Relaxed structures from a DFT study of an O vacancy holding one H in amorphous In-Ga-Zn oxide (In:Ga:Zn = 1:3:2)

They can include metastable forms and reference structures, such as a clean host or a free molecule. Learned potentials proposed many of the starting structures, and made any amorphous part.

A periodic cell (Ga36HIn12O95Zn24, charge +1), relaxed in r2SCAN:
168
Lattice="12.8947 0 0 0 12.8947 0 0 0 12.8947" pbc="T T T"
O 11.641 0.161 0.139
O 9.346 10.677 0.121
Ga 10.588 4.461 0.245
O 6.641 10.056 0.153
O 9.649 2.858 0.322
O 11.199 8.399 0.291
O 6.292 6.898 0.479
O 3.281 7.385 0.617
O 6.297 12.701 0.599
Zn 3.471 3.173 0.729
Ga 0.712 4.904 0.828
O 7.028 2.905 0.852
O 12.19 3.727 0.927
In 5.113 8.531 0.97
O 4.125 10.376 1.109
O 0.909 9.711 1.193
Zn 2.319 11.179 1.151
Ga 7.657 11.413 1.311
In 6.687 5 1.412
Ga 6.148 1.366 1.497
O 0.34 6.577 1.527
Ga 10.076 9.6 1.521
O 8.94 0.01 1.568
O 10.283 5.731 1.561
O 2.225 4.348 1.667
Ga 11.518 7.099 1.652
Zn 1.828 7.933 1.7
Ga 10.733 12.557 1.686
O 0.884 1.525 1.929
O 4.479 2.003 2.07
Zn 8.832 1.964 2.059
O 11.27 10.873 2.145
O 8.435 9.774 2.361
In 12.166 2.55 2.822
O 5.083 4.677 2.779
Zn 4.663 11.403 2.799
O 2.903 12.213 2.78
O 11.083 8.353 2.9
Zn 2.462 1.176 2.961
O 4.928 7.864 3.015
O 6.543 11.404 3.001
O 7.155 1.479 3.079
O 7.867 5.461 3.096
O 11.204 0.637 3.18
Ga 9.639 5.027 3.192
In 12.773 9.882 3.199
O 9.979 3.185 3.305
Ga 1.9 4.343 3.456
O 1.492 8.587 3.538
Ga 4.671 3.047 3.626
Ga 4.45 6.203 3.601
O 0.087 4.339 3.68
O 2.653 5.94 3.975
Ga 7.679 10.23 3.987
O 2.829 2.883 4.06
O 0.667 11.609 4.123
O 10.717 5.875 4.41
Ga 12.376 0.073 4.507
Ga 7.384 0.345 4.477
Zn 4.521 8.892 4.576
O 8.567 11.793 4.581
O 0.073 1.761 4.72
O 4.057 10.733 4.662
Zn 7.094 5.618 4.849
Ga 2.421 11.615 4.829
Ga 1.78 7.369 4.851
In 10.835 7.86 5.007
O 5.488 2.583 5.147
O 9.037 9.142 5.217
O 11.731 9.722 5.162
Zn 9.492 2.878 5.306
Ga 12.238 4.971 5.268
O 5.285 5.993 5.257
O 6.463 9.492 5.402
O 2.719 0.436 5.474
O 0.266 6.686 5.634
In 10.038 10.994 5.745
O 8.168 1.527 5.811
O 8.307 4.502 5.799
O 3.317 7.898 5.776
O 6.098 12.669 5.759
H 7.644 6.917 6.139
O 11.688 12.248 6.098
In 1.432 2.153 6.189
O 10.861 3.953 6.239
Zn 5.293 10.957 6.219
Zn 6.941 3.16 6.296
In 4.444 1.195 6.369
Ga 7.717 8.462 6.37
O 1.833 10.62 6.445
Zn 12.864 10.524 6.508
O 0.466 4.113 6.585
Ga 4.276 6.607 6.717
Zn 9.614 5.454 6.94
O 10.666 7.148 6.974
O 3.163 2.663 7.102
Zn 1.087 5.766 7.399
In 7.377 0.2 7.488
O 3.03 5.527 7.498
O 9.256 11.797 7.534
O 0.036 1.637 7.718
Ga 11.826 3.156 7.667
Zn 11.227 0.235 7.78
O 4.325 10.834 7.873
O 6.432 3.813 8.005
O 5.49 7.014 8.031
Ga 2.659 10.073 7.99
O 5.454 1.052 8.125
O 10.368 1.931 8.105
O 8.318 8.87 8.09
O 12.277 9.612 8.174
Ga 11.821 7.784 8.287
Ga 3.156 3.936 8.375
Zn 6.747 5.572 8.609
O 2.974 8.406 8.659
O 6.827 11.354 8.651
O 8.72 5.917 8.754
O 0.383 6.812 8.791
Ga 8.491 10.632 8.753
O 7.737 1.402 9.092
O 11.669 4.355 9.051
Ga 6.146 2.407 9.194
Ga 8.943 7.675 9.392
O 11.976 12.349 9.409
O 1.723 3.622 9.474
Ga 4.548 7.728 9.52
Ga 5.295 10.722 9.46
Zn 0.319 1.051 9.574
Ga 9.383 1.833 9.627
O 1.742 10.741 9.552
Ga 12.775 10.707 9.598
O 4.349 3.357 9.715
O 10.724 7.671 9.77
O 2.162 0.633 9.854
Zn 10.044 4.938 9.916
Zn 1.702 7.637 9.973
O 5.544 9.075 10.209
O 9.17 10.424 10.375
Zn 2.808 2.299 10.549
O 6.101 5.85 10.487
O 9.235 3.364 10.64
In 0.144 4.232 10.621
O 3.386 6.687 10.564
Ga 2.593 12.002 10.72
O 4.404 11.629 10.836
O 9.762 0.684 10.996
O 6.472 2.941 11.033
Ga 5.23 4.317 11.044
O 8.243 7.814 11.092
O 12.654 2.165 11.229
O 12.148 10.496 11.331
Zn 11.626 7.238 11.403
O 0.516 8.014 11.473
In 10.46 11.724 11.458
O 11.228 5.316 11.617
Ga 7.195 6.537 11.811
Zn 8.06 9.636 11.804
O 1.398 5.208 12.044
Zn 10.908 1.773 12.102
Ga 8.015 3.252 12.082
Ga 3.095 6.059 12.256
O 2.63 2.042 12.396
O 1.789 12.04 12.392
O 4.353 4.667 12.598
O 8.056 5.074 12.593
Ga 12.845 9.362 12.568
Zn 5.192 11.364 12.576
In 0.855 1.018 12.814

A periodic cell (Ga36HIn12O95Zn24, charge +1), relaxed in HSE06:
168
Lattice="12.8947 0 0 0 12.8947 0 0 0 12.8947" pbc="T T T"
O 11.639 0.153 0.148
O 9.343 10.669 0.133
O 6.636 10.044 0.167
O 9.665 2.866 0.31
Ga 10.611 4.456 0.253
O 11.192 8.409 0.297
O 6.285 6.892 0.486
O 3.278 7.388 0.605
O 6.314 12.702 0.599
Zn 3.472 3.172 0.722
Ga 0.716 4.909 0.825
O 7.06 2.906 0.863
O 12.201 3.732 0.946
In 5.104 8.523 0.976
O 4.123 10.367 1.107
O 0.891 9.714 1.187
Zn 2.316 11.174 1.152
Ga 7.653 11.408 1.322
In 6.723 5.009 1.423
Ga 6.17 1.366 1.493
O 0.328 6.576 1.514
Ga 10.076 9.606 1.537
O 8.948 0.004 1.574
O 10.296 5.729 1.558
Ga 11.513 7.108 1.646
O 2.22 4.346 1.663
Zn 1.81 7.934 1.677
Ga 10.738 12.556 1.695
O 0.88 1.524 1.92
O 4.511 2.016 2.049
Zn 8.84 1.965 2.054
O 11.27 10.874 2.16
O 8.439 9.778 2.374
In 12.184 2.546 2.828
O 5.12 4.684 2.779
Zn 4.648 11.386 2.804
O 2.895 12.212 2.79
O 11.076 8.354 2.898
Zn 2.438 1.169 2.983
O 4.925 7.861 3.012
O 6.534 11.386 2.991
O 7.165 1.468 3.081
O 7.898 5.478 3.089
O 11.221 0.645 3.177
Ga 9.664 5.032 3.191
In 12.768 9.876 3.205
O 9.989 3.192 3.309
Ga 1.911 4.332 3.451
O 1.464 8.565 3.528
Ga 4.69 3.046 3.605
Ga 4.458 6.199 3.596
O 0.102 4.315 3.701
O 2.855 2.881 4.033
O 2.666 5.928 3.958
Ga 7.669 10.241 3.989
O 0.665 11.592 4.132
O 10.737 5.887 4.405
Ga 12.38 0.061 4.501
Ga 7.391 0.36 4.496
Zn 4.534 8.883 4.587
O 8.556 11.796 4.586
O 0.122 1.732 4.702
O 4.046 10.721 4.666
Zn 7.107 5.634 4.831
Ga 1.788 7.352 4.832
Ga 2.42 11.617 4.842
In 10.804 7.872 4.997
O 5.489 2.59 5.138
O 5.296 5.997 5.249
O 9.03 9.151 5.226
O 11.711 9.721 5.157
Zn 9.483 2.9 5.309
Ga 12.249 4.973 5.275
O 6.463 9.496 5.406
O 2.726 0.434 5.489
O 0.3 6.658 5.639
In 10.024 11.001 5.743
O 8.167 1.534 5.824
O 8.298 4.513 5.798
O 3.322 7.871 5.758
O 6.098 12.679 5.76
O 11.667 12.248 6.079
In 1.419 2.14 6.211
O 10.859 3.971 6.248
H 7.641 6.93 6.168
Zn 5.284 10.971 6.215
Zn 6.935 3.166 6.304
In 4.444 1.216 6.355
Ga 7.716 8.479 6.379
Zn 12.851 10.517 6.5
O 1.821 10.634 6.454
O 0.454 4.099 6.599
Ga 4.276 6.587 6.708
Zn 9.609 5.468 6.94
O 10.673 7.162 6.958
O 3.15 2.659 7.095
Zn 1.094 5.769 7.393
In 7.368 0.199 7.49
O 3.035 5.509 7.493
O 9.235 11.783 7.524
O 0.027 1.645 7.72
Ga 11.821 3.165 7.673
Zn 11.237 0.245 7.768
O 4.313 10.847 7.874
O 6.464 3.812 8.025
O 5.468 7.002 8.034
Ga 2.648 10.096 7.997
O 5.467 1.082 8.095
O 10.366 1.935 8.107
O 8.313 8.874 8.101
O 12.284 9.614 8.178
Ga 11.815 7.795 8.281
Ga 3.154 3.922 8.377
Zn 6.746 5.578 8.623
O 2.955 8.423 8.644
O 6.815 11.358 8.642
O 8.73 5.921 8.762
O 0.371 6.819 8.776
Ga 8.475 10.637 8.758
O 7.733 1.374 9.106
O 11.679 4.337 9.077
Ga 6.16 2.406 9.198
Ga 8.94 7.675 9.397
O 12.001 12.351 9.376
O 1.736 3.619 9.489
Ga 4.519 7.749 9.497
Ga 5.284 10.735 9.454
Zn 0.33 1.039 9.572
Ga 9.379 1.818 9.624
O 1.737 10.745 9.565
Ga 12.771 10.712 9.599
O 4.359 3.351 9.706
O 10.718 7.69 9.763
O 2.171 0.625 9.858
Zn 10.046 4.917 9.926
Zn 1.686 7.645 9.96
O 5.522 9.085 10.183
O 9.139 10.449 10.385
O 6.102 5.835 10.497
Zn 2.822 2.286 10.551
O 9.221 3.347 10.635
In 0.155 4.205 10.631
O 3.374 6.718 10.56
Ga 2.594 12 10.729
O 4.404 11.63 10.841
O 9.794 0.668 10.976
O 6.47 2.934 11.043
Ga 5.231 4.307 11.041
O 8.227 7.809 11.089
O 12.666 2.156 11.242
O 12.134 10.514 11.329
Zn 11.63 7.23 11.387
O 0.499 8.037 11.465
In 10.436 11.712 11.481
O 11.233 5.309 11.623
Ga 7.18 6.537 11.815
Zn 8.056 9.628 11.815
O 1.385 5.217 12.038
Zn 10.911 1.755 12.104
Ga 8.018 3.26 12.083
Ga 3.09 6.067 12.239
O 2.622 2.042 12.397
O 1.792 12.052 12.398
O 4.324 4.665 12.566
O 8.042 5.077 12.593
Ga 12.822 9.372 12.564
Zn 5.201 11.362 12.583
In 0.861 1.018 12.817

A periodic cell (Ga36HIn12O95Zn24, charge -1), relaxed in r2SCAN:
168
Lattice="12.8947 0 0 0 12.8947 0 0 0 12.8947" pbc="T T T"
O 11.623 0.165 0.128
O 9.335 10.661 0.134
O 6.626 9.999 0.186
O 9.638 2.848 0.341
Ga 10.544 4.472 0.271
O 11.189 8.364 0.263
O 6.306 6.853 0.5
O 3.27 7.378 0.614
O 6.331 12.661 0.556
Zn 3.492 3.17 0.717
O 7 2.875 0.776
Ga 0.69 4.892 0.849
O 12.152 3.745 0.966
In 5.118 8.489 1.006
O 4.104 10.342 1.125
O 0.893 9.677 1.211
Zn 2.289 11.147 1.169
Ga 6.176 1.331 1.443
In 6.749 4.954 1.439
Ga 7.653 11.4 1.36
O 0.316 6.566 1.544
Ga 10.067 9.611 1.546
O 8.943 0.021 1.569
O 2.223 4.33 1.641
O 10.211 5.747 1.565
Ga 11.483 7.072 1.66
Zn 1.821 7.907 1.717
Ga 10.733 12.555 1.689
O 0.849 1.525 1.931
O 4.501 1.952 2.01
Zn 8.867 1.977 2.103
O 11.309 10.876 2.106
O 8.45 9.864 2.431
O 5.038 4.626 2.678
O 11.032 8.389 2.833
Zn 4.619 11.389 2.825
O 2.867 12.215 2.766
Zn 2.449 1.172 2.927
In 12.159 2.563 2.874
O 7.145 1.509 3.043
O 4.986 7.815 3.035
O 6.496 11.41 2.993
O 11.204 0.621 3.188
O 7.819 5.183 3.167
In 12.723 9.803 3.245
O 10.016 3.186 3.338
Ga 9.635 5.063 3.267
Ga 1.995 4.322 3.446
Ga 4.729 3.005 3.558
Ga 4.59 6.132 3.645
O 1.486 8.54 3.555
O 0.208 4.264 3.74
O 2.89 2.824 4.012
O 2.762 5.908 3.963
Ga 7.634 10.301 4.073
O 0.636 11.549 4.132
H 8.822 7.097 4.166
O 10.975 5.861 4.26
Ga 12.358 0.027 4.509
Ga 7.37 0.457 4.508
Zn 4.608 8.891 4.59
O 8.538 11.907 4.583
O 0.083 1.701 4.736
O 3.989 10.719 4.661
Ga 1.88 7.328 4.852
In 10.409 7.845 4.879
Ga 2.371 11.59 4.866
Zn 7.448 6.184 5.018
O 5.497 2.558 5.109
O 11.604 9.626 5.142
Ga 12.321 5.001 5.28
O 5.42 5.847 5.275
Zn 9.467 2.959 5.354
O 8.874 9.344 5.358
O 6.361 9.568 5.397
O 2.693 0.396 5.538
O 0.462 6.599 5.719
O 8.128 1.621 5.826
O 8.335 4.615 5.828
O 3.421 7.854 5.763
In 9.979 11.046 5.775
O 6.072 12.704 5.755
O 11.68 12.207 6.108
In 1.411 2.113 6.221
Zn 6.846 3.417 6.172
O 10.884 3.997 6.246
Zn 5.247 10.988 6.222
In 4.442 1.207 6.352
Ga 7.555 8.273 6.382
Zn 12.79 10.377 6.457
O 1.762 10.579 6.456
O 0.476 4.067 6.644
Ga 4.376 6.528 6.667
O 10.709 7.13 6.892
Zn 9.627 5.494 6.995
O 3.156 2.662 7.088
Zn 1.155 5.757 7.417
In 7.367 0.249 7.477
O 3.09 5.515 7.5
O 9.235 11.865 7.584
O 0.02 1.612 7.748
Ga 11.832 3.165 7.66
Zn 11.223 0.222 7.784
O 4.264 10.883 7.881
O 6.37 3.884 7.969
Ga 2.612 10.091 8.003
O 5.438 1.081 8.123
O 10.368 1.93 8.082
O 5.456 7.021 8.063
O 8.302 8.883 8.121
Ga 11.816 7.736 8.243
O 12.296 9.565 8.192
Ga 3.162 3.926 8.372
Zn 6.764 5.63 8.595
O 6.79 11.395 8.647
O 2.912 8.425 8.669
Ga 8.445 10.636 8.742
O 8.729 5.928 8.812
O 0.354 6.746 8.82
O 7.733 1.459 9.072
Ga 6.143 2.459 9.145
O 11.639 4.324 9.077
Ga 8.933 7.712 9.403
O 11.957 12.329 9.423
O 1.728 3.634 9.485
Ga 4.492 7.747 9.503
Ga 5.263 10.752 9.452
Zn 0.293 1.037 9.601
Ga 9.392 1.834 9.607
Ga 12.752 10.683 9.608
O 1.717 10.759 9.574
O 4.34 3.351 9.715
O 10.725 7.664 9.744
O 2.143 0.637 9.879
Zn 10.034 4.951 9.953
Zn 1.659 7.632 9.973
O 5.486 9.1 10.194
O 9.112 10.469 10.387
O 6.111 5.867 10.496
Zn 2.797 2.309 10.562
In 0.133 4.249 10.617
O 3.355 6.694 10.562
O 9.268 3.341 10.657
Ga 2.576 12.006 10.746
O 4.388 11.636 10.861
O 9.758 0.686 10.981
O 6.485 2.977 10.984
Ga 5.23 4.338 11.023
O 8.256 7.816 11.124
O 12.644 2.172 11.24
O 12.125 10.482 11.344
Zn 11.596 7.246 11.4
O 0.501 8.014 11.475
In 10.441 11.722 11.463
O 11.213 5.317 11.638
Ga 7.211 6.524 11.827
Zn 8.048 9.637 11.821
Zn 10.887 1.785 12.103
Ga 8.014 3.236 12.062
O 1.365 5.211 12.057
Ga 3.068 6.055 12.251
O 2.617 2.03 12.405
O 1.767 12.033 12.413
O 4.311 4.656 12.55
O 8.094 5.058 12.578
Ga 12.816 9.342 12.589
Zn 5.185 11.308 12.596
In 0.835 1.018 12.823

A periodic cell (Ga36HIn12O95Zn24, charge -1), relaxed in HSE06:
168
Lattice="12.8947 0 0 0 12.8947 0 0 0 12.8947" pbc="T T T"
O 11.624 0.156 0.139
O 9.341 10.651 0.142
O 6.625 9.992 0.198
O 9.658 2.86 0.327
Ga 10.579 4.465 0.279
O 11.187 8.371 0.261
O 6.295 6.854 0.504
O 3.268 7.382 0.6
O 6.343 12.663 0.565
Zn 3.493 3.168 0.711
O 7.042 2.876 0.799
Ga 0.7 4.897 0.846
O 12.173 3.745 0.977
In 5.109 8.486 1.012
O 4.104 10.336 1.123
O 0.88 9.683 1.2
Zn 2.288 11.145 1.168
Ga 6.195 1.333 1.447
In 6.773 4.968 1.45
Ga 7.649 11.397 1.374
O 0.309 6.566 1.529
O 8.95 0.017 1.571
O 2.221 4.327 1.64
O 10.232 5.743 1.56
Ga 11.484 7.083 1.648
Ga 10.071 9.62 1.563
Zn 1.806 7.913 1.693
Ga 10.737 12.557 1.698
O 0.843 1.524 1.922
O 4.531 1.969 1.994
Zn 8.867 1.984 2.092
O 11.308 10.882 2.125
O 8.456 9.874 2.44
O 5.07 4.633 2.683
O 11.042 8.392 2.827
Zn 4.606 11.374 2.83
O 2.859 12.216 2.773
In 12.172 2.558 2.876
Zn 2.417 1.164 2.958
O 4.971 7.815 3.031
O 6.488 11.392 2.991
O 7.154 1.496 3.051
O 11.218 0.63 3.188
O 7.848 5.229 3.157
In 12.722 9.803 3.249
O 10.025 3.194 3.334
Ga 9.657 5.072 3.263
Ga 1.997 4.311 3.441
Ga 4.741 3.006 3.544
O 1.464 8.527 3.543
Ga 4.585 6.132 3.639
O 0.215 4.242 3.75
O 2.762 5.898 3.946
O 2.909 2.825 3.99
Ga 7.631 10.309 4.078
O 0.637 11.537 4.145
H 8.854 7.128 4.153
O 10.982 5.861 4.269
Ga 12.363 0.019 4.505
Ga 7.374 0.467 4.527
Zn 4.612 8.881 4.602
O 8.531 11.914 4.586
O 0.135 1.674 4.716
O 3.978 10.71 4.667
Ga 1.876 7.315 4.829
In 10.409 7.854 4.875
Ga 2.371 11.592 4.882
Zn 7.431 6.171 5.02
O 5.495 2.563 5.104
O 11.592 9.634 5.135
Zn 9.466 2.972 5.348
Ga 12.325 4.993 5.28
O 5.404 5.856 5.27
O 8.871 9.36 5.362
O 6.362 9.567 5.4
O 2.703 0.395 5.55
O 0.474 6.578 5.703
O 3.41 7.834 5.748
O 8.128 1.624 5.843
O 8.332 4.611 5.82
In 9.965 11.056 5.775
O 6.073 12.712 5.762
O 11.658 12.214 6.092
In 1.4 2.102 6.24
Zn 6.855 3.394 6.189
Zn 5.243 10.994 6.217
In 4.443 1.225 6.345
O 10.884 4.002 6.258
Ga 7.571 8.283 6.38
Zn 12.779 10.382 6.454
O 1.751 10.596 6.469
O 0.468 4.055 6.647
Ga 4.36 6.519 6.665
O 10.704 7.15 6.883
Zn 9.619 5.511 6.98
O 3.143 2.657 7.085
Zn 1.152 5.758 7.408
In 7.355 0.244 7.487
O 3.086 5.498 7.5
O 9.214 11.854 7.577
O 0.011 1.618 7.747
Ga 11.826 3.172 7.67
Zn 11.226 0.23 7.778
O 4.258 10.889 7.882
O 6.403 3.873 7.987
Ga 2.605 10.108 8.009
O 5.445 1.102 8.104
O 10.368 1.932 8.099
O 5.437 7.006 8.061
O 8.297 8.883 8.132
Ga 11.803 7.753 8.239
O 12.289 9.576 8.193
Ga 3.157 3.913 8.374
Zn 6.763 5.63 8.602
O 6.781 11.394 8.647
O 2.903 8.438 8.654
Ga 8.433 10.635 8.746
O 8.738 5.926 8.814
O 0.346 6.771 8.79
O 7.726 1.427 9.091
O 11.66 4.31 9.101
Ga 6.154 2.453 9.155
Ga 8.928 7.706 9.405
Ga 5.254 10.758 9.448
O 11.977 12.332 9.397
O 1.737 3.626 9.498
Ga 4.473 7.76 9.484
Zn 0.305 1.025 9.596
Ga 9.382 1.82 9.613
Ga 12.748 10.69 9.607
O 1.713 10.759 9.584
O 4.348 3.346 9.707
O 10.717 7.676 9.741
O 2.153 0.627 9.879
Zn 10.042 4.93 9.956
Zn 1.648 7.636 9.958
O 5.469 9.104 10.173
O 9.089 10.489 10.395
O 6.11 5.853 10.5
Zn 2.812 2.293 10.561
O 9.248 3.331 10.65
In 0.145 4.215 10.633
O 3.346 6.717 10.557
Ga 2.578 12.002 10.751
O 4.387 11.632 10.865
O 9.785 0.67 10.971
O 6.478 2.967 11.001
Ga 5.231 4.329 11.019
O 8.238 7.81 11.118
O 12.657 2.158 11.252
O 12.114 10.499 11.341
Zn 11.6 7.239 11.389
O 0.488 8.035 11.461
In 10.421 11.71 11.483
O 11.223 5.308 11.643
Ga 7.191 6.527 11.829
Zn 8.05 9.629 11.833
Zn 10.891 1.764 12.108
Ga 8.016 3.249 12.067
O 1.359 5.216 12.051
Ga 3.066 6.063 12.236
O 2.61 2.031 12.404
O 1.771 12.045 12.415
O 4.289 4.655 12.525
O 8.067 5.064 12.582
Ga 12.8 9.35 12.581
Zn 5.196 11.309 12.603
In 0.842 1.016 12.826

A periodic cell (Ga36HIn12O95Zn24, charge +1), relaxed in r2SCAN:
168
Lattice="12.8947 0 0 0 12.8947 0 0 0 12.8947" pbc="T T T"
O 11.635 0.167 0.112
O 6.62 10.032 0.124
O 9.322 10.681 0.064
O 9.641 2.849 0.32
Ga 10.556 4.469 0.264
O 11.166 8.401 0.287
O 6.29 6.869 0.491
O 6.311 12.711 0.544
O 3.277 7.392 0.626
O 7.014 2.924 0.844
Zn 3.452 3.164 0.754
Ga 0.682 4.907 0.857
O 12.161 3.737 0.95
In 5.123 8.513 1.004
O 4.118 10.358 1.117
O 0.896 9.709 1.194
Zn 2.313 11.17 1.156
Ga 7.654 11.425 1.279
O 8.944 0.019 1.538
Ga 6.157 1.364 1.469
In 6.765 5.014 1.493
O 0.319 6.589 1.538
Ga 10.062 9.62 1.487
O 10.257 5.737 1.583
O 2.22 4.378 1.67
Ga 11.493 7.103 1.661
Zn 1.817 7.935 1.7
Ga 10.736 12.567 1.663
O 0.863 1.536 1.939
O 4.478 1.972 2.051
Zn 8.85 1.96 2.074
O 11.279 10.878 2.094
O 8.429 9.816 2.327
O 5.083 4.639 2.749
In 12.154 2.571 2.845
Zn 4.648 11.406 2.806
O 2.892 12.214 2.778
Zn 2.457 1.177 2.937
O 11.069 8.376 2.887
O 6.525 11.418 2.947
O 4.968 7.814 3.038
O 7.154 1.495 3.055
O 11.2 0.64 3.166
Ga 9.627 5.049 3.239
O 7.868 5.525 3.2
In 12.764 9.883 3.195
O 9.971 3.203 3.327
Ga 1.932 4.351 3.467
O 1.496 8.582 3.538
Ga 4.686 3.017 3.605
Ga 4.54 6.146 3.647
O 0.12 4.346 3.696
O 2.84 2.864 4.04
O 2.724 5.916 4.033
Ga 7.667 10.279 3.959
O 0.662 11.614 4.11
O 10.772 5.899 4.401
Ga 12.374 0.078 4.494
Ga 7.379 0.404 4.488
O 8.558 11.848 4.537
Zn 4.596 8.896 4.572
O 0.055 1.768 4.734
O 4.044 10.724 4.656
Ga 1.825 7.374 4.845
Ga 2.412 11.609 4.829
In 10.797 7.892 4.984
O 5.481 2.523 5.126
Zn 7.335 6.07 5.073
O 11.738 9.731 5.146
O 9.065 9.209 5.155
Ga 12.276 4.994 5.28
O 5.349 5.872 5.31
O 6.479 9.515 5.34
Zn 9.47 2.92 5.35
O 2.702 0.42 5.506
O 0.347 6.673 5.673
In 10.023 11.034 5.705
O 8.146 1.568 5.818
O 8.296 4.547 5.848
O 3.373 7.896 5.785
O 6.097 12.674 5.755
Ga 7.772 8.239 6.13
O 11.684 12.256 6.09
In 1.434 2.145 6.192
Zn 6.866 3.285 6.213
O 10.885 3.979 6.24
Zn 5.32 10.944 6.197
In 4.439 1.174 6.38
O 1.815 10.605 6.437
Zn 12.844 10.52 6.504
O 0.492 4.112 6.605
Ga 4.263 6.521 6.642
Zn 9.636 5.49 6.929
O 10.692 7.167 6.958
O 3.178 2.691 7.073
Zn 1.123 5.766 7.415
In 7.381 0.212 7.474
O 9.224 11.775 7.507
O 3.087 5.559 7.614
O 0.039 1.638 7.726
Ga 11.838 3.166 7.666
Zn 11.235 0.249 7.767
O 4.316 10.802 7.844
H 6.06 7.77 7.932
O 6.281 3.805 7.972
O 8.205 8.778 8.006
Ga 2.632 10.089 7.988
O 10.37 1.941 8.093
O 5.448 7.03 8.088
O 5.413 0.993 8.156
O 12.295 9.603 8.18
Ga 11.827 7.782 8.286
Ga 3.168 3.905 8.396
O 6.815 11.372 8.643
O 2.902 8.422 8.7
Ga 8.436 10.549 8.657
Zn 6.894 5.369 8.758
O 8.751 5.909 8.773
O 0.363 6.78 8.808
O 7.726 1.467 9.034
O 11.673 4.346 9.065
Ga 6.091 2.376 9.184
Ga 8.927 7.7 9.364
Ga 5.279 10.765 9.433
O 11.947 12.348 9.408
O 1.723 3.628 9.487
O 1.726 10.764 9.549
Zn 0.297 1.055 9.587
Ga 9.371 1.855 9.607
Ga 4.402 7.796 9.634
Ga 12.761 10.712 9.598
O 4.331 3.312 9.752
O 10.706 7.674 9.756
O 2.144 0.636 9.864
Zn 10.071 4.949 9.945
Zn 1.624 7.629 10.008
O 5.567 9.074 10.102
O 9.136 10.37 10.29
O 6.101 5.805 10.505
Zn 2.77 2.297 10.584
O 9.215 3.378 10.632
In 0.139 4.235 10.635
O 3.331 6.688 10.612
Ga 2.574 12.008 10.731
O 4.38 11.6 10.838
O 9.729 0.69 10.97
O 6.478 2.93 11.023
Ga 5.214 4.277 11.081
O 8.214 7.795 11.068
O 12.638 2.17 11.229
O 12.117 10.498 11.324
Zn 11.569 7.257 11.417
In 10.409 11.712 11.382
O 0.471 8.018 11.499
O 11.214 5.325 11.638
Ga 7.201 6.514 11.831
Zn 8.037 9.629 11.764
Zn 10.885 1.765 12.089
Ga 8.011 3.249 12.09
O 1.366 5.211 12.068
Ga 3.065 6.037 12.308
O 2.596 2.034 12.426
O 1.774 12.032 12.401
O 4.307 4.645 12.597
O 8.093 5.074 12.615
Ga 12.81 9.38 12.579
Zn 5.179 11.35 12.586
In 0.822 1.008 12.829
